Relaxed structures: P6322 SrTa4O11(10-12) on P31c Ge3N4(10-10)

1 cell of SrTa4O11(10-12) on 2 of Ge3N4(10-10), with [1-210] along [0001]; the film is strained by +0.0% and −4.9% in the plane and +2.4% along its normal. The learned potential PET-MAD placed the film on the substrate, for up to three pairs of terminations. DFT then relaxed up to 6 Å on each side of the interface, with the rest of the substrate held and the rest of the film rigid, and the same atoms of each slab alone.

The interface (72 Ge, 96 N, 110 O, 10 Sr and 40 Ta atoms), relaxed in r2SCAN+rVV10:
328
Lattice="5.9356 0 0 0 16.4147 0 0 0 56" pbc="T T F"
Ge 5.858 0.799 7.135
Ge 5.858 9.007 7.135
N 1.714 1.063 7.281
N 1.714 9.271 7.281
N 2.252 4.078 7.49
N 2.252 12.286 7.49
N 0.108 7.285 7.717
N 0.108 15.492 7.717
N 4.511 1.734 7.766
Ge 2.747 2.467 7.83
N 4.511 9.942 7.766
Ge 2.747 10.674 7.83
N 3.145 6.63 8.107
N 3.145 14.837 8.107
Ge 1.814 7.738 8.377
Ge 1.814 15.945 8.377
Ge 4.748 6.827 8.939
Ge 4.748 15.034 8.939
Ge 2.812 4.948 8.953
Ge 2.812 13.155 8.953
Ge 4.685 1.698 9.678
N 4.598 5.161 9.665
Ge 4.685 9.905 9.678
N 4.598 13.368 9.665
N 3.068 2.528 9.78
N 3.068 10.736 9.78
N 1.698 0.004 10.152
N 0.208 2.604 10.187
N 1.698 8.212 10.152
N 4.726 8.18 10.186
N 0.208 10.812 10.187
N 4.726 16.387 10.186
N 1.564 5.278 10.329
N 1.564 13.486 10.329
Ge 1.727 1.727 10.732
Ge 5.91 4.372 10.666
Ge 1.727 9.935 10.732
Ge 5.91 12.579 10.666
Ge 1.751 6.816 11.314
Ge 1.751 15.023 11.314
Ge 4.731 7.851 11.958
Ge 4.731 16.058 11.958
N 0.26 6.886 12.376
N 3.227 6.915 12.392
N 0.26 15.093 12.376
N 3.227 15.122 12.392
N 5.563 4.104 12.49
N 5.563 12.311 12.49
N 1.616 1.777 12.562
N 1.616 9.984 12.562
N 4.583 1.226 12.88
N 4.583 9.433 12.88
Ge 5.935 2.436 13.17
Ge 5.935 10.643 13.17
Ge 5.935 5.526 13.594
Ge 5.935 13.734 13.594
Ge 2.967 1.423 13.755
Ge 2.967 9.63 13.755
Ge 2.967 6.54 14.179
Ge 2.967 14.747 14.179
N 1.616 5.329 14.469
N 1.616 13.537 14.469
N 4.583 5.88 14.787
N 4.583 14.088 14.787
N 2.595 0 14.859
N 2.595 8.207 14.859
N 0.26 2.811 14.956
N 3.227 2.782 14.973
N 0.26 11.019 14.956
N 3.227 10.99 14.973
Ge 1.762 3.767 15.427
Ge 1.762 11.975 15.427
Ge 4.73 2.712 16.036
Ge 4.73 10.92 16.036
Ge 2.967 0.245 16.643
Ge 4.73 5.831 16.619
Ge 2.967 8.452 16.643
Ge 4.73 14.039 16.619
N 4.583 1.101 16.91
N 4.583 9.309 16.91
N 1.767 4.104 17.228
N 4.735 4.104 17.228
N 0.26 6.717 17.245
N 3.227 6.717 17.212
N 1.767 12.311 17.228
N 4.735 12.311 17.228
N 0.26 14.925 17.245
N 3.227 14.925 17.212
N 1.616 1.101 17.546
N 1.616 9.309 17.546
Ge 5.935 0.245 17.813
Ge 1.762 5.831 17.837
Ge 5.935 8.452 17.813
Ge 1.762 14.039 17.837
Ge 1.762 2.712 18.42
Ge 1.762 10.92 18.42
Ge 4.73 3.767 19.029
Ge 4.73 11.975 19.029
N 0.26 2.782 19.483
N 3.227 2.811 19.5
N 0.26 10.99 19.483
N 3.227 11.019 19.5
N 5.563 0 19.598
N 5.563 8.207 19.598
N 1.616 5.88 19.669
N 1.616 14.088 19.669
N 4.583 5.329 19.987
N 4.583 13.537 19.987
Ge 5.935 6.54 20.277
Ge 5.935 14.747 20.277
Ge 5.935 1.423 20.702
Ge 5.935 9.63 20.702
Ge 2.967 5.526 20.862
Ge 2.967 13.734 20.862
Ge 2.967 2.436 21.287
Ge 2.967 10.643 21.287
N 1.616 1.226 21.577
N 1.616 9.433 21.577
N 4.583 1.777 21.895
N 4.583 9.984 21.895
N 2.595 4.104 21.967
N 2.595 12.311 21.967
N 0.26 6.915 22.064
N 3.227 6.886 22.081
N 0.26 15.122 22.064
N 3.227 15.093 22.081
Ge 1.754 7.851 22.53
Ge 1.759 16.068 22.524
Ge 4.725 6.806 23.146
Ge 4.73 15.069 23.145
Ge 4.777 1.791 23.722
Ge 4.619 9.945 23.726
Ge 2.928 4.371 23.769
Ge 2.983 12.588 23.77
N 4.539 5.229 24.099
N 4.575 13.511 24.136
N 4.863 0.066 24.29
N 3.249 2.639 24.296
N 1.617 8.171 24.3
N 4.632 8.219 24.296
N 3.088 10.811 24.265
N 1.809 16.401 24.295
N 0.259 2.662 24.472
N 1.572 5.176 24.722
N 5.905 10.855 24.693
Ge 1.602 9.92 24.8
N 1.728 13.461 24.752
Ge 1.8 1.709 24.858
Ge 5.867 4.403 25.11
Ge 0.002 13.043 25.321
Ge 1.545 6.776 25.593
Ge 1.964 15.083 25.606
Ge 4.62 7.749 26.07
Ge 5.031 16.086 26.075
N 0.321 14.813 26.501
N 0.002 6.696 26.592
N 2.961 7.182 26.648
N 1.362 9.872 26.613
N 3.348 15.615 26.631
N 1.799 1.617 26.689
Ge 5.591 10.578 26.674
N 5.558 4.136 26.923
N 5.645 12.321 26.965
N 4.392 9.293 27.172
N 5.015 1.157 27.252
Ge 0.335 2.531 27.347
Ge 2.527 8.817 27.384
Ge 3.213 0.797 27.554
Ta 5.18 5.513 28.498
O 3.849 13.49 28.459
Ta 5.759 13.681 28.582
O 1.291 2.892 28.831
O 3.413 4.919 28.944
O 1.089 5.864 29.052
O 2.247 8.54 29.052
O 1.571 13.325 29.084
O 3.076 0.267 29.21
O 3.488 10.826 29.227
O 4.812 7.324 29.284
Ta 4.05 9.059 29.74
O 5.391 15.288 29.681
Sr 0.9 0.73 29.837
Ta 1.83 4.348 30.048
Ta 3.189 12.578 29.983
O 5.565 4.351 30.117
O 5.33 12.527 30.147
O 5.671 9.762 30.454
O 4.877 1.339 30.917
Sr 1.008 7.652 30.876
Ta 3.946 16.015 30.923
O 3.291 3.467 31.099
O 1.696 11.784 31.105
O 3.318 14.207 31.156
O 1.044 2.814 31.362
O 3.245 8.833 31.411
O 2.376 0.467 31.697
Ta 5.028 3.133 31.673
O 1.679 5.452 31.713
Ta 0.024 11.302 31.684
O 3.968 11.616 31.844
O 1.091 9.813 32.654
O 4.667 15.902 32.763
Ta 2.068 1.998 32.903
Ta 3.027 10.198 32.911
O 5.381 4.505 33.001
O 4.024 2.256 33.263
O 0.446 7.265 33.295
O 0.161 12.371 33.313
O 4.783 9.752 33.395
O 0.347 1.572 33.492
Ta 1.081 5.431 33.623
Sr 3.997 13.649 33.57
O 1.953 3.701 33.85
O 2.629 11.619 34.123
O 2.607 0.682 34.368
Ta 4.781 0.681 34.367
Ta 0.331 8.888 34.365
O 2.496 8.888 34.366
O 2.631 6.161 34.605
O 1.974 14.107 34.928
Sr 4.034 4.16 35.097
Ta 1.079 12.375 35.087
O 0.181 5.457 35.421
O 4.78 8.074 35.396
O 0.439 10.542 35.403
O 0.332 16.231 35.36
O 4.032 15.556 35.459
O 5.44 13.376 35.733
O 4.653 1.902 35.91
Ta 3.008 7.615 35.873
Ta 2.109 15.835 35.88
O 1.081 8.043 36.067
O 4.05 6.169 36.828
Ta 0.041 6.599 37.028
O 1.686 12.312 36.989
Ta 5.076 14.791 37.021
O 2.472 0.836 37.168
O 1.063 15.072 37.441
O 3.404 3.67 37.495
O 1.817 6.15 37.503
O 3.147 8.759 37.48
O 3.299 14.396 37.535
Ta 4.047 1.838 37.814
Sr 1.066 10.054 37.803
O 4.941 0.106 37.972
O 5.596 8.057 38.289
Ta 3.298 5.326 38.531
O 5.464 5.326 38.532
Ta 1.813 13.533 38.533
O 5.575 13.535 38.534
O 5.599 2.599 38.771
O 4.942 10.545 39.094
Sr 1.067 0.598 39.263
Ta 4.047 8.813 39.252
O 3.3 12.669 39.526
O 3.149 1.895 39.587
O 1.812 4.512 39.562
O 3.407 6.98 39.569
O 1.064 11.994 39.625
O 2.472 9.813 39.899
Ta 0.04 4.053 40.039
Ta 5.076 12.273 40.046
O 1.685 14.755 40.076
O 4.049 4.481 40.233
O 1.082 2.607 40.994
Ta 3.008 3.037 41.194
O 4.654 8.75 41.155
Ta 2.108 11.229 41.187
O 5.44 13.689 41.334
O 0.179 5.197 41.646
O 4.031 11.51 41.607
O 0.436 0.108 41.661
O 4.785 2.587 41.669
O 0.331 10.834 41.701
Sr 4.034 6.492 41.969
Ta 1.079 14.691 41.98
O 1.973 12.959 42.138
O 2.629 4.495 42.455
Ta 0.331 1.764 42.697
O 2.496 1.764 42.698
O 2.607 9.973 42.7
Ta 4.781 9.971 42.699
O 2.631 15.451 42.937
O 1.974 6.983 43.26
Ta 1.122 5.233 43.528
Sr 4.015 13.373 43.52
O 0.322 9.063 43.615
O 4.819 0.897 43.717
O 0.155 14.712 43.732
O 0.435 3.366 43.756
O 4.003 8.397 43.866
O 5.425 6.197 44.034
Ta 3.038 0.451 44.111
Ta 2.041 8.684 44.183
O 4.631 11.143 44.231
O 1.12 0.828 44.401
O 3.941 15.493 45.234
Ta 5.917 15.886 45.331
O 1.746 5.078 45.36
Ta 5.037 7.589 45.36
O 2.427 10.084 45.49
O 3.143 1.69 45.698
O 1.076 7.776 45.749
Sr 1.044 2.829 46.118
O 3.383 12.896 46.089
O 1.67 15.252 46.068
O 3.408 7.125 46.162
O 5.013 9.312 46.268
Ta 3.96 10.972 46.287
O 5.594 0.849 46.579
O 5.65 6.003 46.64
O 5.33 14.525 46.73
O 5.773 11.724 47.149
Ta 3.121 14.521 47.122
Ta 1.848 6.361 47.197
Ta 3.797 1.552 47.433
Sr 1.149 9.747 47.558
O 5.014 3.135 47.656
O 3.243 10.798 47.921
Ta 5.069 4.955 48.038
Ta 5.888 13.35 48.003
O 3.53 16.184 48.017
O 2.412 2.42 48.151
O 3.356 5.625 48.315
O 1.499 7.643 48.364
O 1.732 13.89 48.368
O 0.81 5.154 48.735
O 4.326 13.652 48.87

The strained slab of P6322 SrTa4O11(10-12) alone (110 O, 10 Sr and 40 Ta atoms), relaxed in r2SCAN+rVV10:
160
Lattice="5.9356 0 0 0 16.4147 0 0 0 34.56" pbc="T T F"
O 4.364 13.377 6.971
O 1.722 13.165 7.489
O 3.365 4.642 7.601
O 2.199 8.593 7.558
O 0.377 3.76 7.65
O 3.119 0.071 7.831
O 3.652 10.907 7.801
Ta 5.91 13.806 7.82
Ta 5.128 5.385 7.884
O 4.717 7.312 7.924
O 1.091 6.049 7.992
Sr 1.025 1.213 8.166
Ta 3.754 9.017 8.278
O 5.72 15.529 8.489
Ta 3.174 12.52 8.659
Ta 1.864 4.511 8.857
O 5.542 9.809 9.209
O 5.408 12.76 9.225
Ta 3.881 16.16 9.433
O 4.973 1.391 9.56
O 5.073 5.045 9.638
Sr 0.93 7.834 9.583
O 3.348 14.254 9.626
O 1.697 11.725 9.698
O 3.231 3.304 9.844
O 0.955 3.013 9.987
O 3.139 8.909 10.055
O 2.335 0.629 10.259
Ta 5.929 11.186 10.427
Ta 4.98 3.09 10.524
O 1.806 5.555 10.461
O 3.938 11.602 10.521
O 1.104 9.812 11.394
O 4.574 15.977 11.518
Ta 2.058 2.013 11.576
Ta 3.029 10.196 11.625
O 5.466 4.374 11.912
O 4.004 2.259 12.015
O 0.423 7.266 12.01
O 0.323 1.636 12.123
O 4.799 9.755 12.065
O 0.15 12.334 12.055
Sr 4.017 13.702 12.227
Ta 1.078 5.443 12.376
O 2.014 3.735 12.489
O 2.628 11.619 12.842
O 2.607 0.682 13.087
Ta 4.78 0.68 13.086
Ta 0.33 8.887 13.084
O 2.495 8.888 13.084
O 2.63 6.161 13.323
O 1.974 14.107 13.647
Sr 4.034 4.159 13.816
Ta 1.078 12.374 13.805
O 0.18 5.457 14.14
O 4.779 8.074 14.114
O 0.438 10.542 14.121
O 0.331 16.231 14.079
O 4.031 15.555 14.178
O 5.439 13.375 14.452
O 4.652 1.902 14.629
Ta 3.007 7.614 14.591
Ta 2.108 15.835 14.598
O 1.08 8.043 14.786
O 4.049 6.169 15.546
Ta 0.04 6.599 15.747
O 1.685 12.312 15.707
Ta 5.075 14.791 15.739
O 2.472 0.836 15.887
O 3.403 3.67 16.214
O 1.816 6.149 16.221
O 3.146 8.759 16.199
O 1.063 15.072 16.16
O 3.298 14.395 16.254
Ta 4.046 1.838 16.533
Sr 1.065 10.054 16.522
O 4.94 0.105 16.691
O 5.596 8.056 17.008
Ta 3.297 5.325 17.25
O 5.463 5.326 17.25
Ta 1.812 13.533 17.252
O 5.574 13.534 17.253
O 5.598 2.599 17.489
O 4.941 10.544 17.813
Sr 1.066 0.597 17.982
Ta 4.046 8.812 17.971
O 3.299 12.668 18.245
O 3.148 1.895 18.306
O 1.812 4.511 18.28
O 3.406 6.98 18.287
O 1.063 11.993 18.344
O 2.471 9.813 18.618
Ta 0.039 4.052 18.757
Ta 5.076 12.273 18.764
O 1.684 14.754 18.795
O 4.048 4.481 18.952
O 1.081 2.607 19.712
Ta 3.008 3.037 19.913
O 4.653 8.749 19.873
Ta 2.107 11.229 19.905
O 5.439 13.688 20.052
O 4.03 11.51 20.326
O 0.435 0.108 20.38
O 4.784 2.587 20.387
O 0.179 5.197 20.365
O 0.33 10.833 20.42
Sr 4.033 6.491 20.688
Ta 1.079 14.691 20.699
O 1.972 12.958 20.857
O 2.628 4.494 21.174
Ta 0.33 1.763 21.416
O 2.495 1.764 21.416
O 2.607 9.972 21.419
Ta 4.78 9.97 21.418
O 2.63 15.451 21.655
O 1.974 6.982 21.979
Ta 1.122 5.233 22.246
Sr 4.014 13.373 22.239
O 0.321 9.062 22.334
O 4.819 0.896 22.436
O 0.434 3.366 22.475
O 0.154 14.712 22.451
O 4.002 8.397 22.585
Ta 3.037 0.451 22.829
O 5.425 6.197 22.752
Ta 2.04 8.684 22.902
O 4.631 11.143 22.95
O 1.119 0.828 23.12
O 3.94 15.492 23.953
Ta 5.916 15.885 24.05
O 1.745 5.078 24.079
Ta 5.036 7.588 24.079
O 2.426 10.083 24.208
O 3.143 1.689 24.417
O 1.075 7.775 24.468
Sr 1.044 2.828 24.837
O 3.382 12.895 24.808
O 1.67 15.252 24.786
O 3.407 7.125 24.88
O 5.012 9.312 24.987
Ta 3.959 10.972 25.006
O 5.593 0.849 25.298
O 5.65 6.002 25.358
O 5.329 14.525 25.448
Ta 3.12 14.521 25.84
Ta 1.847 6.361 25.916
O 5.772 11.724 25.867
Ta 3.796 1.552 26.152
Sr 1.148 9.747 26.277
O 5.013 3.135 26.375
O 3.242 10.797 26.64
Ta 5.888 13.349 26.721
O 3.529 16.184 26.735
Ta 5.068 4.954 26.757
O 2.412 2.419 26.87
O 3.355 5.625 27.034
O 1.498 7.643 27.083
O 1.731 13.89 27.086
O 0.809 5.154 27.453
O 4.325 13.651 27.588

The interface (72 Ge, 96 N, 110 O, 10 Sr and 40 Ta atoms), relaxed in r2SCAN+rVV10:
328
Lattice="5.9356 0 0 0 16.4147 0 0 0 56" pbc="T T F"
Ge 5.858 0.799 6.548
Ge 5.858 9.007 6.548
N 1.714 1.063 6.694
N 1.714 9.271 6.694
N 2.252 4.078 6.903
N 2.252 12.286 6.903
N 0.108 7.285 7.13
N 0.108 15.492 7.13
N 4.511 1.734 7.178
Ge 2.747 2.467 7.243
N 4.511 9.942 7.178
Ge 2.747 10.674 7.243
N 3.145 6.63 7.52
N 3.145 14.837 7.52
Ge 1.814 7.738 7.79
Ge 1.814 15.945 7.79
Ge 2.812 4.948 8.366
Ge 4.748 6.827 8.352
Ge 2.812 13.155 8.366
Ge 4.748 15.034 8.352
Ge 4.685 1.698 9.091
N 4.598 5.161 9.078
Ge 4.685 9.905 9.091
N 4.598 13.368 9.078
N 3.068 2.528 9.192
N 3.068 10.736 9.192
N 1.698 0.004 9.564
N 0.208 2.604 9.6
N 1.698 8.212 9.564
N 4.726 8.18 9.599
N 0.208 10.812 9.6
N 4.726 16.387 9.599
N 1.564 5.278 9.742
N 1.564 13.486 9.742
Ge 1.727 1.727 10.145
Ge 5.91 4.372 10.079
Ge 1.727 9.935 10.145
Ge 5.91 12.579 10.079
Ge 1.751 6.816 10.727
Ge 1.751 15.023 10.727
Ge 4.731 7.851 11.371
Ge 4.731 16.058 11.371
N 0.26 6.886 11.789
N 3.227 6.915 11.805
N 0.26 15.093 11.789
N 3.227 15.122 11.805
N 5.563 4.104 11.903
N 5.563 12.311 11.903
N 1.616 1.777 11.975
N 1.616 9.984 11.975
N 4.583 1.226 12.293
N 4.583 9.433 12.293
Ge 5.935 2.436 12.582
Ge 5.935 10.643 12.582
Ge 5.935 5.526 13.007
Ge 5.935 13.734 13.007
Ge 2.967 1.423 13.168
Ge 2.967 9.63 13.168
Ge 2.967 6.54 13.592
Ge 2.967 14.747 13.592
N 1.616 5.329 13.882
N 1.616 13.537 13.882
N 4.583 5.88 14.2
N 4.583 14.088 14.2
N 2.595 0 14.272
N 2.595 8.207 14.272
N 0.26 2.811 14.369
N 3.227 2.782 14.386
N 0.26 11.019 14.369
N 3.227 10.99 14.386
Ge 1.762 3.767 14.84
Ge 1.762 11.975 14.84
Ge 4.73 2.712 15.449
Ge 4.73 10.92 15.449
Ge 4.73 5.831 16.032
Ge 4.73 14.039 16.032
Ge 2.967 0.245 16.056
Ge 2.967 8.452 16.056
N 4.583 1.101 16.323
N 4.583 9.309 16.323
N 1.767 4.104 16.641
N 4.735 4.104 16.641
N 3.227 6.717 16.624
N 1.767 12.311 16.641
N 4.735 12.311 16.641
N 3.227 14.925 16.624
N 0.26 6.717 16.658
N 0.26 14.925 16.658
N 1.616 1.101 16.959
N 1.616 9.309 16.959
Ge 5.935 0.245 17.226
Ge 5.935 8.452 17.226
Ge 1.762 5.831 17.25
Ge 1.762 14.039 17.25
Ge 1.762 2.712 17.833
Ge 1.762 10.92 17.833
Ge 4.73 3.767 18.442
Ge 4.73 11.975 18.442
N 0.26 2.782 18.896
N 3.227 2.811 18.913
N 0.26 10.99 18.896
N 3.227 11.019 18.913
N 5.563 0 19.01
N 5.563 8.207 19.01
N 1.616 5.88 19.082
N 1.616 14.088 19.082
N 4.583 5.329 19.4
N 4.583 13.537 19.4
Ge 5.935 6.54 19.69
Ge 5.935 14.747 19.69
Ge 5.935 1.423 20.115
Ge 5.935 9.63 20.115
Ge 2.967 5.526 20.275
Ge 2.967 13.734 20.275
Ge 2.967 2.436 20.7
Ge 2.967 10.643 20.7
N 1.616 1.226 20.99
N 1.616 9.433 20.99
N 4.583 1.777 21.308
N 4.583 9.984 21.308
N 2.595 4.104 21.38
N 2.595 12.311 21.38
N 0.26 6.915 21.477
N 3.227 6.886 21.494
N 0.26 15.122 21.477
N 3.227 15.093 21.494
Ge 1.76 7.859 21.942
Ge 1.761 16.067 21.904
Ge 4.722 6.848 22.566
Ge 4.728 15.015 22.557
Ge 4.742 9.986 23.135
Ge 4.662 1.738 23.15
Ge 2.924 4.382 23.223
Ge 2.973 12.577 23.162
N 4.566 13.453 23.539
N 4.528 5.293 23.575
N 3.132 2.603 23.723
N 1.776 8.205 23.71
N 4.756 8.264 23.707
N 3.231 10.854 23.707
N 1.682 16.407 23.658
N 4.648 16.41 23.723
N 0.23 10.903 23.813
N 1.626 13.438 24.055
N 0.046 2.547 24.16
Ge 1.754 9.94 24.23
Ge 1.699 1.672 24.324
N 1.672 5.222 24.271
Ge 0.019 12.635 24.482
Ge 5.834 4.978 24.879
Ge 1.679 15.055 24.879
Ge 1.838 6.916 25.069
Ge 4.792 7.847 25.502
Ge 4.53 15.983 25.498
N 0.156 6.635 25.811
N 0.058 14.939 25.789
Ge 5.642 2.28 26.046
N 1.709 9.907 26.038
N 1.397 1.508 26.149
N 2.915 15.424 26.114
N 3.157 7.416 26.216
N 5.92 12.341 26.33
N 5.359 4.016 26.421
N 4.769 9.401 26.503
N 4.43 1.047 26.639
Ge 0.165 10.566 26.668
Ge 3.01 9.137 27.112
Ge 2.611 0.597 27.197
O 0.246 14.84 27.192
O 1.51 5.022 28.045
Ta 0.287 13.148 28.165
Ta 5.635 4.561 28.349
O 0.559 10.76 28.506
O 3.216 15.565 28.601
O 2.381 1.682 28.721
O 3.875 5.148 28.735
O 4.501 12.54 28.814
O 1.924 7.505 28.873
O 2.008 13.044 28.914
Sr 4.692 0.901 29.27
O 5.924 3.005 29.325
Ta 1.479 9.216 29.344
O 5.695 14.463 29.62
Ta 2.309 5.749 29.651
Ta 3.526 14.09 29.717
O 0.127 5.823 29.906
O 5.768 8.658 30.097
Ta 1.689 2.247 30.476
Sr 4.555 10.785 30.539
O 0.641 0.641 30.588
O 2.17 4.128 30.738
O 3.757 6.704 30.774
O 2.442 9.555 30.872
O 2.046 14.681 30.894
O 4.332 15.553 31.075
O 3.218 1.472 31.27
Ta 5.487 7.086 31.327
O 3.844 12.92 31.421
Ta 0.397 15.292 31.396
O 1.544 6.777 31.508
O 4.452 8.607 32.315
O 0.949 2.442 32.411
Ta 2.535 8.178 32.542
Ta 3.451 16.399 32.619
O 0.116 13.903 32.69
O 5.109 11.137 32.94
O 1.508 16.15 32.931
O 5.357 6.03 32.959
O 0.787 8.722 32.974
O 5.207 0.388 33.124
Sr 1.524 4.712 33.185
Ta 4.428 12.966 33.271
O 3.588 14.724 33.567
O 2.909 6.794 33.773
Ta 0.757 1.318 34.018
O 2.93 1.316 34.019
O 3.042 9.525 34.016
Ta 5.207 9.525 34.015
O 2.907 12.252 34.255
O 3.563 4.306 34.579
Ta 4.459 6.038 34.737
Sr 1.504 14.253 34.748
O 5.206 2.182 35.011
O 0.758 10.339 35.046
O 1.506 2.857 35.109
O 5.099 7.871 35.053
O 5.356 12.956 35.072
O 0.098 5.037 35.383
Ta 3.429 2.578 35.53
Ta 2.53 10.798 35.523
O 0.885 0.096 35.561
O 4.457 10.37 35.718
O 1.488 12.244 36.478
O 3.852 6.101 36.639
Ta 0.462 3.622 36.671
Ta 5.497 11.813 36.679
O 3.066 1.162 36.818
O 4.474 3.341 37.092
O 2.391 9.654 37.131
O 2.134 14.743 37.146
O 2.239 4.017 37.185
O 3.721 12.264 37.153
Ta 1.491 0.16 37.465
Sr 4.472 8.359 37.454
O 0.597 1.892 37.623
O 5.877 10.356 37.939
Ta 3.725 4.88 38.184
O 5.898 4.878 38.185
O 0.074 13.087 38.182
Ta 2.24 13.087 38.181
O 5.874 15.814 38.421
O 0.596 7.868 38.745
Sr 4.471 1.401 38.913
Ta 1.491 9.6 38.903
O 2.389 0.103 39.237
O 2.238 5.744 39.177
O 2.131 11.433 39.219
O 3.725 13.901 39.212
O 4.474 6.419 39.275
O 3.066 8.6 39.549
O 3.853 3.658 39.727
Ta 0.461 6.14 39.696
Ta 5.498 14.361 39.689
O 1.489 13.932 39.884
O 4.456 15.806 40.644
Ta 3.43 7.184 40.837
O 0.884 9.663 40.805
Ta 2.53 15.376 40.845
O 0.098 4.724 40.984
O 5.102 1.89 41.312
O 1.507 6.903 41.258
O 5.359 13.216 41.297
O 0.753 15.826 41.319
O 5.207 7.579 41.351
Ta 4.458 3.722 41.631
Sr 1.504 11.921 41.62
O 3.565 5.455 41.789
O 2.909 13.918 42.105
O 3.042 0.234 42.348
Ta 5.207 0.235 42.347
Ta 0.757 8.442 42.35
O 2.93 8.44 42.351
O 2.907 2.962 42.587
O 3.563 11.43 42.911
Ta 4.469 13.113 43.088
Sr 1.547 5.118 43.166
O 5.175 9.31 43.247
O 0.717 1.122 43.375
O 5.39 3.74 43.433
O 5.101 15.083 43.385
O 1.532 9.963 43.505
O 0.178 12.226 43.694
Ta 2.49 1.542 43.776
O 0.927 7.26 43.916
Ta 3.491 9.768 43.906
O 4.403 1.175 44.096
Ta 5.457 2.621 44.948
O 3.952 13.296 44.859
O 1.534 2.82 45.016
Ta 0.577 10.888 45.075
O 3.166 8.319 45.189
O 4.538 10.624 45.408
O 2.321 0.292 45.479
O 2.321 11.26 45.554
O 3.813 3.191 45.695
Sr 4.312 15.392 45.742
O 2.115 5.481 45.762
Ta 1.614 7.534 45.968
O 0.592 9.128 46.015
O 5.617 1.11 46.364
O 0.132 3.894 46.422
O 0.088 11.996 46.661
Ta 3.851 12.241 46.693
Ta 2.337 3.955 46.817
O 5.656 6.768 46.902
O 2.365 13.479 46.941
Ta 1.338 0.648 47.029
Sr 4.378 8.963 47.359
O 4.779 13.906 47.503
O 2.388 7.573 47.589
Ta 5.546 5.135 47.676
O 2.059 2.181 47.782
Ta 0.711 13.469 47.894
O 3.79 4.524 48.016
O 3.679 11.091 48.047
O 1.07 15.586 48.041
O 1.225 4.752 48.478
O 0.858 12.761 49.458

The strained slab of P6322 SrTa4O11(10-12) alone (110 O, 10 Sr and 40 Ta atoms), relaxed in r2SCAN+rVV10:
160
Lattice="5.9356 0 0 0 16.4147 0 0 0 35.84" pbc="T T F"
O 0.864 13.403 6.652
O 1.248 5 7.652
O 3.808 5.226 8.128
O 1.067 10.58 8.086
O 3.675 15.093 8.078
Ta 0.72 12.678 8.21
O 2.042 7.545 8.34
Ta 5.56 4.584 8.416
O 2.428 2.196 8.543
O 4.786 12.254 8.606
Sr 4.397 0.801 8.786
Ta 1.338 9.088 9.083
O 2.377 12.685 9.145
O 5.701 2.975 9.249
Ta 2.34 5.777 9.28
Ta 3.863 13.929 9.419
O 0.093 14.16 9.451
O 5.61 8.641 9.746
O 0.107 5.748 9.752
O 0.627 0.608 10.102
Ta 1.634 2.225 10.159
O 2.162 4.261 10.38
O 3.808 6.593 10.403
Sr 4.309 10.768 10.368
O 2.31 9.472 10.636
O 2.34 14.89 10.589
O 4.547 15.526 10.711
O 3.171 1.402 10.951
Ta 0.588 15.266 11.045
O 1.53 6.933 11.059
Ta 5.456 7.122 11.145
O 3.937 12.879 11.25
O 4.405 8.58 12.014
O 0.933 2.482 12.186
Ta 3.494 16.362 12.232
Ta 2.49 8.209 12.317
O 0.192 13.91 12.396
O 1.535 16.168 12.632
O 5.384 6.01 12.671
O 0.717 8.615 12.724
O 5.119 11.088 12.705
O 5.193 0.425 12.835
Sr 1.544 4.646 12.933
Ta 4.473 13.026 13.026
O 3.612 14.724 13.3
O 2.909 6.785 13.505
Ta 0.757 1.308 13.749
O 3.042 9.515 13.748
Ta 5.207 9.516 13.747
O 2.93 1.307 13.75
O 2.907 12.242 13.987
O 3.563 4.296 14.311
Ta 4.459 6.029 14.469
Sr 1.504 14.244 14.479
O 5.206 2.173 14.742
O 1.506 2.848 14.841
O 5.099 7.861 14.785
O 0.758 10.329 14.778
O 5.356 12.946 14.803
O 0.098 5.028 15.115
O 0.885 0.087 15.292
Ta 3.429 2.568 15.262
Ta 2.53 10.789 15.255
O 4.457 10.36 15.449
O 1.488 12.234 16.21
Ta 0.462 3.612 16.403
O 3.852 6.091 16.371
Ta 5.497 11.804 16.41
O 3.066 1.153 16.55
O 4.474 3.331 16.823
O 2.239 4.008 16.917
O 2.391 9.644 16.862
O 3.721 12.254 16.885
O 2.134 14.733 16.877
Ta 1.491 0.15 17.196
Sr 4.472 8.35 17.186
O 0.597 1.883 17.354
O 5.877 10.347 17.671
Ta 3.725 4.87 17.915
O 5.898 4.869 17.916
O 0.074 13.078 17.914
Ta 2.24 13.078 17.913
O 5.874 15.805 18.153
O 0.596 7.859 18.477
Sr 4.471 1.391 18.645
Ta 1.491 9.591 18.634
O 2.238 5.735 18.908
O 3.725 13.892 18.944
O 2.389 0.094 18.969
O 4.474 6.41 19.007
O 2.131 11.424 18.951
O 3.066 8.59 19.281
Ta 0.461 6.131 19.428
Ta 5.498 14.351 19.421
O 3.853 3.649 19.458
O 1.489 13.922 19.615
O 4.456 15.796 20.376
O 0.884 9.654 20.537
Ta 3.43 7.174 20.569
Ta 2.53 15.366 20.576
O 0.098 4.715 20.716
O 5.102 1.881 21.043
O 1.507 6.893 20.989
O 5.359 13.206 21.028
O 5.207 7.57 21.083
O 0.753 15.816 21.051
Ta 4.458 3.713 21.362
Sr 1.504 11.912 21.352
O 3.565 5.445 21.52
O 2.909 13.909 21.837
O 3.042 0.225 22.08
Ta 5.207 0.225 22.079
Ta 0.757 8.433 22.081
O 2.93 8.431 22.082
O 2.907 2.952 22.319
O 3.563 11.421 22.642
Ta 4.469 13.103 22.82
Sr 1.547 5.108 22.897
O 5.175 9.3 22.978
O 0.717 1.113 23.107
O 5.101 15.074 23.116
O 5.39 3.731 23.164
O 1.532 9.954 23.236
O 0.178 12.216 23.425
Ta 2.49 1.532 23.508
O 0.927 7.251 23.647
Ta 3.491 9.759 23.638
O 4.403 1.165 23.827
O 3.952 13.287 24.591
Ta 5.457 2.612 24.68
O 1.534 2.81 24.748
Ta 0.577 10.879 24.806
O 3.166 8.309 24.921
O 4.538 10.615 25.139
O 2.321 0.283 25.211
O 2.321 11.251 25.285
O 3.813 3.181 25.427
O 2.115 5.471 25.494
Sr 4.312 15.382 25.473
Ta 1.614 7.524 25.699
O 0.592 9.118 25.747
O 5.617 1.101 26.095
O 0.132 3.885 26.153
O 0.088 11.987 26.392
Ta 3.851 12.232 26.425
Ta 2.337 3.946 26.548
O 5.656 6.759 26.634
O 2.365 13.47 26.673
Ta 1.338 0.638 26.761
Sr 4.378 8.954 27.09
O 4.779 13.896 27.234
O 2.388 7.563 27.32
Ta 5.546 5.125 27.408
O 2.059 2.172 27.513
Ta 0.711 13.46 27.626
O 3.79 4.515 27.747
O 3.679 11.081 27.779
O 1.07 15.577 27.773
O 1.225 4.742 28.209
O 0.858 12.751 29.189
